Relaxed structures: amorphous Si48B18Zn18K16 oxide

A learned potential made each cell by melting and quenching, and DFT then relaxed it at 0 K.

A cell of the glass, with its volume free (B7K7O59Si19Zn7), relaxed in r2SCAN+rVV10:
99
Lattice="11.3852 0 0 0 11.3852 0 0 0 11.3852" pbc="T T T"
O 4.284 8.64 0.012
O 6.979 6.277 0.097
O 3.704 3.723 0.229
O 3.888 6.321 0.216
B 3.594 7.641 0.575
Si 7.619 7.611 0.767
O 6.995 3.268 0.93
Zn 0.036 4.93 0.949
Si 10.205 8.847 0.91
O 9.254 7.53 1.009
O 4.781 0.646 1.135
Zn 6.126 4.963 1.091
Si 9.21 0.269 1.272
B 10.7 2.424 1.523
O 0.505 3.055 1.508
O 9.545 3.163 1.504
O 2.659 7.925 1.543
O 10.655 1.021 1.576
B 4.01 3.54 1.597
B 3.678 1.003 1.713
O 0.218 8.644 1.664
O 9.371 10.081 1.804
O 2.558 0.257 2.034
Si 8.022 2.726 2.004
O 8.104 1.081 2.155
O 3.469 2.428 2.216
O 0.856 6.039 2.201
O 6.915 7.932 2.17
O 4.726 4.461 2.273
Si 1.262 7.575 2.327
Zn 1.51 1.726 2.598
K 4.811 9.771 2.592
Zn 8.143 8.929 3.279
O 7.826 3.365 3.492
O 1.318 8.152 3.853
K 2.547 4.658 4.031
K -0.001 10.442 3.993
O 9.653 8.05 4.065
K 5.818 6.133 4.167
O 0.613 1.625 4.253
O 10.331 3.692 4.4
O 8.534 5.634 4.483
O 3.524 6.977 4.509
O 6.823 9.572 4.488
Si 8.762 4.047 4.629
Si 2.31 7.75 5.099
Si 11.321 2.677 5.221
Si 9.147 7.008 5.157
Si 6.812 8.825 5.89
O 2.508 9.203 5.897
O 1.095 3.566 5.982
O 7.878 7.591 5.995
O 8.297 3.525 6.108
O 1.446 6.852 6.188
O 5.42 8.057 6.215
O 10.227 6.481 6.259
O 9.572 9.966 6.309
O 10.44 2.055 6.428
O 8.144 0.897 6.515
B 10.804 9.839 6.925
O 4.36 10.683 6.897
Si 8.912 2.269 6.979
O 0.178 10.972 6.973
Si 0.113 7.057 7.075
O 7.068 9.904 7.093
Si 8.407 10.808 7.126
O 4.398 5.845 7.179
Si 3.149 9.62 7.314
Si 1.733 3.161 7.427
O 3.199 3.845 7.443
O 11.287 8.645 7.37
B 4.976 0.24 7.54
O 1.884 1.552 7.514
Si 4.953 7.336 7.589
B 3.905 4.872 7.995
Si 1.103 0.259 8.141
O 3.712 8.315 8.098
O 5.517 1.138 8.172
O 2.258 10.475 8.37
O 0.244 6.283 8.486
O 8.915 2.517 8.558
O 0.809 3.726 8.627
O 8.933 10.914 8.629
O 6.082 7.237 8.699
O 4.145 4.926 9.347
K 8.212 5.095 9.355
O 0.316 0.607 9.471
Zn 9.857 1.115 9.525
Si 0.475 5.046 9.521
Zn 8.714 9.871 10.171
Zn 5.69 8.027 10.322
O 1.802 5.32 10.455
K 6.279 1.357 10.644
O 10.676 4.893 10.578
Si 3.362 5.054 10.756
O 10.451 9.361 10.825
O 7.382 8.797 11.022
O 8.845 0.375 11.106
K 1.81 10.323 11.212

A cell of the glass, with its volume free (B8K6O60Si19Zn7), relaxed in r2SCAN+rVV10:
100
Lattice="11.744 0 0 0 11.744 0 0 0 11.744" pbc="T T T"
Zn 7.671 3.551 0.399
O 1.34 0.889 0.474
K 10.742 9.551 0.528
Si 3.361 9.363 0.802
O 9.021 11.446 1.052
O 3.164 7.815 1.249
O 1.991 10.147 1.259
O 6.02 3.633 1.405
O 4.573 10.059 1.615
Si 1.811 11.707 1.695
K 11.096 2.358 2.076
O 3.232 0.481 2.281
O 8.742 3.593 2.343
Zn 7.718 11.644 2.352
O 5.924 0.433 2.526
Si 4.602 11.344 2.627
B 5.914 3.436 2.705
Si 2.7 7.372 2.749
O 0.549 11.728 2.738
O 1.078 7.339 2.817
B 9.19 4.834 2.875
O 8.384 5.944 2.878
O 3.342 5.947 3.083
B 7.251 6.686 3.074
B 8.15 2.588 3.169
O 6.013 6.136 3.179
O 7.367 8.056 3.166
O 10.456 4.826 3.316
O 11.577 9.243 3.444
O 8.813 1.458 3.456
O 4.792 3.84 3.471
O 6.868 2.849 3.564
Si 4.706 5.424 3.801
B 0.356 8.004 3.806
O 3.215 8.463 3.83
O 8.186 10.434 3.967
Si 0.343 10.682 3.979
O 4.348 10.834 4.169
Si 7.701 8.98 4.463
O 1.797 10.524 4.636
Si 3.24 9.798 4.731
Zn 11.073 5.727 4.774
Zn 8.953 0.161 4.939
O 0.17 7.439 5.018
O 11.058 11.374 5.024
O 8.847 8.145 5.308
K 4.939 1.848 5.407
O 4.657 5.753 5.374
O 6.413 9.077 5.476
O 8.994 5.589 6.041
O 3.474 9.483 6.255
O 9.954 3.143 6.441
B 11.47 11.418 6.43
Si 8.697 7.118 6.563
O 8.818 0.786 6.692
O 3.566 3.727 6.687
O 11.465 5.26 6.65
Si 3.789 5.377 6.709
O 11.436 0.944 6.944
Zn 0.837 6.921 6.914
Si 9.994 4.657 7.004
O 2.645 6.437 6.962
O 0.064 10.295 7.014
Si 6.544 8.759 7.091
Si 10.019 1.706 7.215
O 7.212 7.259 7.186
B 3.94 9.402 7.517
O 9.825 7.417 7.664
B 4.481 3.681 7.845
O 5.067 8.668 7.781
O 7.478 9.852 7.756
O 4.687 5.104 8.088
O 5.011 2.632 8.379
O 9.415 4.739 8.498
O 3.247 10.013 8.517
K 6.946 0.932 8.607
O 0.481 7.833 8.607
O 9.977 2.01 8.803
Zn 0.318 9.914 8.817
Si 10.659 7.64 9.044
Zn 8.648 10.026 9.155
K 3.345 7.012 9.564
O 10.197 9.044 9.674
O 0.686 1.703 9.864
Si 3.902 10.686 9.899
O 5.378 11.147 9.894
Si 10.92 2.265 10.097
Si 9.797 4.945 10.087
O 10.468 6.439 10.113
O 8.737 11.55 10.14
O 2.911 0.217 10.262
O 11.009 3.865 10.369
O 0.557 10.799 10.429
Si 1.342 0.425 10.62
O 3.55 9.43 10.961
K 5.018 1.869 11.113
O 8.6 4.793 11.102
O 10.265 1.545 11.39
Si 8.835 0.646 11.484
O 7.636 1.714 11.636

A cell of the glass, with its volume free (B7K7O61Si20Zn7), relaxed in r2SCAN+rVV10:
102
Lattice="11.4715 0 0 0 11.4715 0 0 0 11.4715" pbc="T T T"
O 0.184 3.355 0.151
Zn 9.434 5.855 0.229
B 11.016 11.426 0.212
O 8.804 3.341 0.253
O 5.748 10.597 0.355
O 0.206 10.221 0.457
O 11.435 1.117 0.75
O 2.623 11.252 0.828
Si 3.564 1.1 1.118
Zn 7.851 1.623 1.084
Si 1.488 10.307 1.464
O 2.837 2.417 1.582
O 2.016 8.751 1.573
Si 5.42 10.555 1.943
O 5.434 5.147 2.142
O 9.074 5.724 2.084
O 8.779 0.478 2.216
O 4.703 0.55 2.22
Zn 9.023 3.823 2.315
O 7.139 3.064 2.355
O 3.803 6.879 2.375
B 5.153 6.464 2.547
O 4.348 9.479 2.49
Si 3.207 8.363 2.637
O 6.741 10.317 2.818
K 0.162 5.825 2.913
O 1.072 10.813 2.916
O 6.056 7.248 3.124
O 10.637 3.338 3.185
Si 6.099 4.004 3.152
Zn 7.829 6.502 3.285
Si 8.151 10.999 3.316
Zn 2.768 2.696 3.408
O 9.18 9.844 3.811
O 4.786 3.281 3.858
O 2.484 8.429 4.102
Si 1.105 0.196 4.297
O 6.903 4.823 4.334
O 11.136 0.929 4.447
O 11.288 8.381 4.434
O 2.354 1.161 4.467
Si 10.584 2.461 4.501
O 7.622 0.299 4.658
O 2.204 4.109 4.69
O 8.788 7.355 4.701
Si 9.682 8.655 4.788
K 4.9 0.669 5.001
Zn 4.069 4.583 5.007
O 9.083 2.459 5.108
Si 1.243 8.883 5.059
O 1.223 10.463 5.412
Si 7.975 1.466 5.716
O 11.446 3.129 5.726
Si 1.169 4.167 5.936
K 6.294 7.859 5.882
O 0.595 5.699 5.976
O 6.675 2.281 6.119
Zn 6.856 4.157 6.131
O 4.242 5.809 6.303
O 9.645 9.162 6.366
O 1.476 8.156 6.488
O 8.665 0.736 7.041
Si 0.802 6.837 7.115
O 6.605 11.071 7.301
O 1.744 3.815 7.427
O 6.321 4.921 7.741
Si 4.85 5.551 7.784
O 10.846 7.223 7.772
Si 9.793 8.452 7.812
B 7.851 11.423 7.789
K 11.075 1.624 8.018
O 5.053 9.444 7.965
B 5.686 10.609 8.225
O 1.772 6.279 8.275
O 8.356 7.958 8.4
O 4.834 6.979 8.49
O 3.847 4.628 8.731
Si 2.233 4.755 8.684
O 10.404 9.569 8.868
O 8.191 10.936 9.005
O 9.59 3.201 9.334
Si 4.799 8.383 9.272
O 5.372 11.366 9.31
K 2.607 11.173 9.518
Si 9.319 10.231 9.919
Si 7.781 7.847 9.979
O 6.26 8.377 10.028
O 1.02 1.589 10.139
O 1.594 4.49 10.11
O 3.527 8.757 10.089
B 9.254 3.22 10.522
K 1.206 7.792 10.541
O 8.005 6.407 10.611
K 6.143 4.189 10.725
Si 5.7 0.424 10.811
O 8.679 9.009 10.76
O 9.956 11.392 10.816
O 6.956 1.379 10.93
B 0.491 4.513 10.973
O 4.348 1.286 11.171
O 11.284 5.661 11.226
B 0.484 2.035 11.251

A cell of the glass, with its volume free (B7K5O59Si19Zn8), relaxed in r2SCAN+rVV10:
98
Lattice="11.3149 0 0 0 11.3149 0 0 0 11.3149" pbc="T T T"
Zn 9.234 5.542 0.126
Si 1.44 3.588 0.25
O 5.216 6.825 0.355
Si 6.647 6.098 0.679
K 0.869 7.452 0.86
B 4.831 7.908 1.129
O 7.684 7.3 1.15
O 4.446 0.673 1.302
O 5.703 8.909 1.424
O 1.899 11.185 1.557
O 3.572 7.881 1.714
O 9.969 5.32 1.776
O 8.127 9.982 1.799
O 1.618 3.544 1.896
O 6.426 5.027 1.869
O 10.866 0.137 1.951
Si 7.247 8.687 2.008
B 0.683 10.767 2.125
Si 3.291 0.312 2.325
O 4.181 3.724 2.253
K 10.436 2.76 2.671
O 0.782 9.513 2.757
Si 2.822 3.18 2.944
O 10.263 7.708 2.878
Si 5.318 4.643 2.998
Si 9.889 6.132 3.141
Zn 9.19 11.028 3.08
O 2.832 1.602 3.242
O 1.903 6.54 3.218
Si 3.397 7.166 3.166
O 4.534 6.057 3.351
O 3.796 10.504 3.359
O 7.078 8.206 3.55
Si 11 8.879 3.806
O 8.506 6.022 3.949
O 11.039 5.521 4.147
O 8.807 1.259 4.197
O 5.886 3.885 4.263
O 2.63 3.884 4.395
O 3.488 8.172 4.445
O 10.07 9.96 4.447
Si 0.96 6.473 4.569
Si 7.688 7.21 4.701
Si 3.689 9.807 4.787
O 0.499 7.981 4.928
B 9.329 1.591 5.361
O 10.698 2.045 5.426
O 6.382 6.462 5.356
O 2.367 10.431 5.542
Zn 5.312 7.932 5.737
O 4.986 9.766 5.703
O 1.766 5.837 5.811
O 8.434 8.023 5.844
Si 2.394 4.344 5.919
Zn 6.141 4.616 5.921
O 8.672 1.603 6.606
O 1.439 3.273 6.643
B 2.296 11.28 6.604
Si 0.374 2.072 6.7
O 1.113 0.635 6.845
O 3.744 4.511 6.794
K 10.174 9.708 7.061
O 3.341 0.147 7.458
O 10.884 6.545 7.499
Zn 7.691 7.738 7.577
O 5.838 7.721 7.742
O 5.801 4.375 7.81
O 8.362 5.685 7.808
O 3.604 8.277 7.819
B 4.475 4.632 7.968
O 10.787 2.296 8.062
B 0.744 6.819 8.103
B 4.937 8.632 8.097
Si 9.145 1.681 8.175
O 1.062 8.155 8.394
Si 9.587 6.467 8.519
O 1.539 5.792 8.557
O 5.185 9.826 8.71
O 9.088 7.943 8.916
Si 3.983 10.957 8.853
O 9.194 0.32 8.954
O 8.576 2.966 9.035
Zn 7.354 4.497 8.967
Si 2.533 8.508 9.005
O 3.949 5.019 9.181
Zn 10.401 3.681 9.546
O 2.711 10.037 9.537
O 4.641 0.81 9.666
O 10.187 5.619 9.804
Si 2.632 5.762 9.769
O 2.822 7.364 10.148
K 0.195 0.563 10.567
K 7.107 10.967 10.623
O 2.286 2.495 10.773
O 7.388 5.334 10.776
O 1.998 5.092 11.091
Zn 3.833 1.596 11.153
O 11.193 3.36 11.231

A cell of the glass, with its volume free (B7K7O59Si19Zn7), relaxed in r2SCAN+rVV10:
99
Lattice="11.4246 0 0 0 11.4246 0 0 0 11.4246" pbc="T T T"
O 3.56 4.939 0.006
O 9.814 0.005 0.25
Zn 6.12 4.471 0.278
Si 11.373 5.902 0.329
O 7.293 5.872 0.47
O 7.248 0.873 0.556
O 0.936 7.16 0.605
K 5.984 8.496 0.694
O 0.69 4.569 0.848
O 2.893 8.848 1.045
O 9.98 6.073 1.107
Si 8.515 0.177 1.187
Si 2.441 10.422 1.177
O 0.825 10.548 1.325
Si 8.442 6.08 1.573
O 8.152 10.05 1.646
Si 3.517 4.914 1.659
Si 2.024 7.622 1.684
B 1.036 4.034 2.083
O 5.033 4.489 2.084
O 2.985 6.399 2.115
O 8.177 7.567 2.218
O 2.419 3.894 2.314
O 10.472 8.779 2.316
O 9.036 0.947 2.522
O 3.217 11.012 2.472
Si 8.873 8.956 2.588
O 8.264 5.009 2.789
O 5.525 7.114 2.87
O 0.167 3.702 3.039
O 1.247 8.17 3.019
B 0.072 8.863 3.216
Zn 6.334 5.425 3.292
Zn 9.846 4.125 3.563
O 6.276 9.454 3.828
Si 5.269 8.174 4.006
O 3.794 8.905 3.997
Si 3.494 10.51 3.987
Si 8.687 1.139 4.082
O 8.8 9.376 4.165
O 7.221 0.531 4.422
O 8.741 2.693 4.429
O 11.353 9.515 4.417
O 4.751 11.335 4.624
K 0.669 1.808 4.778
O 2.194 10.886 4.841
O 9.845 0.279 4.896
Si 6.264 10.727 4.876
Si 9.97 10.074 5.089
K 5.061 2.756 5.162
O 6.628 5.141 5.216
K 2.075 6.951 5.426
O 5.365 7.478 5.475
O 10.166 4.692 5.556
Zn 8.259 4.113 5.75
B 1.84 10.382 6.119
Si 6.384 6.413 6.243
O 6.559 10.204 6.357
O 7.761 7.099 6.642
Zn 7.969 8.925 6.588
O 2.044 9.206 6.61
O 9.738 9.669 6.604
O 3.729 4.756 6.671
O 2.553 2.424 6.848
O 1.31 0.071 6.873
O 1.113 4.564 6.95
Si 10.887 4.342 6.979
O 7.529 3.277 7.278
O 3.911 0.244 7.385
O 5.792 1.644 7.44
Si 2.54 3.96 7.438
O 10.556 2.852 7.502
B 4.122 5.911 7.478
Si 2.471 0.956 7.565
O 5.511 6.052 7.566
K 4.435 9.018 7.785
B 7 2.184 7.868
O 3.219 6.697 7.989
B 5.051 0.664 8.106
O 10.357 5.456 8.055
K 10.389 0.186 8.309
Zn 9.046 3.076 8.749
K 0.93 8.054 8.816
O 7.703 1.66 8.94
O 2.967 3.901 9.016
O 2.122 1.148 9.099
O 5.262 0.203 9.33
B 10.281 5.236 9.426
O 9.474 4.36 10.023
O 11.184 5.999 10.158
O 0.145 10.141 10.151
Zn 6.402 1.292 10.396
O 5.332 3.299 10.431
Si 3.722 3.64 10.434
Si 2.161 1.132 10.698
O 0.638 1.147 11.215
O 2.969 2.428 11.187
O 2.931 11.243 11.3
Si 11.368 11.062 11.396

A cell of the glass, with its volume free (B7K7O59Si19Zn7), relaxed in r2SCAN+rVV10:
99
Lattice="11.5103 0 0 0 11.5103 0 0 0 11.5103" pbc="T T T"
K 1.763 5.937 0.008
O 4.338 5.231 0.125
Zn 8.795 2.28 0.566
O 0.88 2.629 0.953
B 6.298 3.137 1.064
O 10.792 8.107 1.15
K 6.202 11.155 1.269
O 7.082 2.097 1.392
K 1.737 11.47 1.44
K 8.213 7.162 1.71
Si 4.582 5.055 1.763
O 9.911 2.861 2.01
O 5.351 3.617 1.953
Si 11.468 2.809 2.288
O 3.056 4.908 2.326
B 11.203 8.702 2.302
O 5.488 6.226 2.358
O 1.025 9.058 2.455
O 3.911 11.343 2.663
O 0.365 1.459 3.136
O 0.582 4.11 3.053
O 1.244 6.604 3.146
O 3.408 8.145 3.296
O 10.312 8.873 3.323
Si 1.823 5.098 3.358
Zn 5.203 7.807 3.376
Si 1.865 8.09 3.495
O 6.765 8.696 3.859
O 6.187 11.299 3.963
Si 4.531 11.502 4.092
K 7.384 2.545 4.18
O 8.611 10.602 4.161
Si 10.011 9.901 4.558
Si 7.103 10.103 4.569
Si 0.156 1.05 4.682
O 11.153 11.028 4.724
O 4.346 1.392 4.878
O 2.364 4.918 4.86
O 1.3 8.507 4.971
O 4.121 10.259 5.174
O 10.607 2.071 5.344
O 1.574 1.2 5.432
O 9.759 9.07 5.914
O 5.558 3.172 6.023
B 4.927 1.927 6.112
O 9.261 4.102 6.226
O 7.049 10.119 6.205
Si 1.812 4.994 6.386
Si 10.582 3.259 6.477
O 0.505 4.038 6.506
Si 1.45 8.073 6.513
O 5.886 0.939 6.696
O 1.297 6.498 6.698
Si 3.689 9.978 6.692
Si 2.366 1.116 6.827
O 2.937 8.561 7.006
O 3.702 1.972 7.104
O 2.569 11.056 7.167
Zn 5.067 4.46 7.255
Si 6.251 11.026 7.293
O 3.033 4.682 7.377
Zn 8.737 5.481 7.392
Si 10.177 8.548 7.383
O 0.304 8.786 7.433
O 9.92 6.991 7.624
O 6.727 5.513 7.667
O 4.94 10.128 7.72
O 10.471 2.473 7.92
O 1.444 1.706 8.032
K 7.495 2.592 8.331
O 11.049 11.378 8.448
O 7.182 7.646 8.532
Si 11.453 1.384 8.615
O 9.308 9.26 8.624
O 7.137 11.417 8.61
Zn 3.049 3.249 8.725
B 6.643 6.393 8.71
O 4.868 3.859 9.243
O 9.435 5.008 9.254
K 1.677 9.827 9.383
Si 8.124 8.472 9.562
Zn 10.309 6.646 9.682
B 7.634 10.974 9.814
O 6.094 6.079 9.93
B 9.813 4.02 10.115
Zn 10.171 10.855 10.068
O 0.112 1.649 10.219
O 7.247 9.689 10.219
O 2.084 3.495 10.311
O 9.064 2.96 10.388
Si 5.401 4.71 10.498
O 0.178 7.712 10.453
O 8.497 0.166 10.572
O 11.098 4.217 10.727
O 8.836 7.585 10.657
Si 0.697 3.016 10.899
O 6.456 3.787 11.344
O 11.327 9.949 11.267
B 11.243 8.591 11.399
